Relaxed surfaces of TbHf4N6 (Cmcm)

Miller indices refer to the conventional cell with roughly a = 3.2 Å, b = 10.6 Å, c = 16.3 Å. A slab's termination, or an adsorbate's site, needn't be the most stable one. Unless it was free, the lattice is the bulk crystal's, which may come from another functional.

A (001) slab (8 Hf, 12 N and 2 Tb atoms), relaxed in RPBE with the first 16 atoms held:
22
Lattice="3.208 0 0 1.604 5.3505 0 0 0 30.3587" pbc="T T F"
N 1.604 0.294 6.512
Hf 1.604 4.468 7.028
N 3.208 2.96 7.732
Hf 1.604 1.504 8.203
N 3.208 0.034 9
Hf 3.208 3.957 9.842
N 1.604 2.457 10.399
Hf 3.208 1.146 11.323
N 3.208 4.993 11.663
N 3.208 2.034 13.174
Tb 1.604 3.768 13.174
N 3.208 4.993 14.685
Hf 3.208 1.146 15.024
N 1.604 2.457 15.948
Hf 3.208 3.957 16.506
N 0 0 17.296
Hf 1.604 1.386 18.075
N 3.208 2.869 18.691
Hf 1.604 4.227 19.6
N 1.604 0.386 19.92
Tb 3.208 1.803 21.15
N 1.604 3.282 21.353

A (001) slab with CO added as an adsorbate (1 C, 16 Hf, 24 N, 1 O and 4 Tb atoms), relaxed in RPBE with the first 32 atoms held:
46
Lattice="1.604 5.3505 0 -6.416 0 0 0 0 30.3587" pbc="T T F"
N -4.812 0.294 6.512
N -1.604 0.294 6.512
Hf -4.812 4.468 7.028
Hf -1.604 4.468 7.028
N -3.208 2.96 7.732
N 0 2.96 7.732
Hf -4.812 1.504 8.203
Hf -1.604 1.504 8.203
N -3.208 0.034 9
N 0 0.034 9
Hf -3.208 3.957 9.842
Hf 0 3.957 9.842
N -4.812 2.457 10.399
N -1.604 2.457 10.399
Hf -3.208 1.146 11.323
Hf 0 1.146 11.323
N -3.208 4.993 11.663
N 0 4.993 11.663
N -3.208 2.034 13.174
N 0 2.034 13.174
Tb -4.812 3.768 13.174
Tb -1.604 3.768 13.174
N -3.208 4.993 14.685
N 0 4.993 14.685
Hf -3.208 1.146 15.024
Hf 0 1.146 15.024
N -4.812 2.457 15.948
N -1.604 2.457 15.948
Hf -3.208 3.957 16.506
Hf 0 3.957 16.506
N -3.208 0 17.296
N 0 0 17.296
Hf -4.821 1.416 18.081
Hf -1.599 1.381 18.052
N 0.023 2.895 18.639
N -3.227 2.863 18.716
Hf -1.59 4.168 19.571
Hf -4.81 4.292 19.614
N -4.776 0.38 19.89
N -1.653 0.385 19.888
Tb -3.177 1.726 21.099
Tb -0.019 1.581 21.301
N -1.58 3.189 21.299
N -4.811 3.207 21.703
C -4.92 4.503 21.864
O 1.33 5.247 22.904

A (001) slab (16 Hf, 24 N and 4 Tb atoms), relaxed in RPBE with the first 32 atoms held:
44
Lattice="1.604 5.3505 0 -6.416 0 0 0 0 30.3587" pbc="T T F"
N -4.812 0.294 6.512
N -1.604 0.294 6.512
Hf -4.812 4.468 7.028
Hf -1.604 4.468 7.028
N -3.208 2.96 7.732
N 0 2.96 7.732
Hf -4.812 1.504 8.203
Hf -1.604 1.504 8.203
N -3.208 0.034 9
N 0 0.034 9
Hf -3.208 3.957 9.842
Hf 0 3.957 9.842
N -4.812 2.457 10.399
N -1.604 2.457 10.399
Hf -3.208 1.146 11.323
Hf 0 1.146 11.323
N -3.208 4.993 11.663
N 0 4.993 11.663
N -3.208 2.034 13.174
N 0 2.034 13.174
Tb -4.812 3.768 13.174
Tb -1.604 3.768 13.174
N -3.208 4.993 14.685
N 0 4.993 14.685
Hf -3.208 1.146 15.024
Hf 0 1.146 15.024
N -4.812 2.457 15.948
N -1.604 2.457 15.948
Hf -3.208 3.957 16.506
Hf 0 3.957 16.506
N -3.208 0 17.296
N 0 0 17.296
Hf -4.812 1.385 18.074
Hf -1.604 1.385 18.074
N -3.208 2.872 18.693
N 0 2.872 18.694
Hf -4.812 4.224 19.6
Hf -1.604 4.225 19.6
N -4.812 0.386 19.921
N -1.604 0.386 19.921
Tb -3.208 1.802 21.151
Tb 0 1.802 21.151
N -4.812 3.281 21.353
N -1.604 3.28 21.353
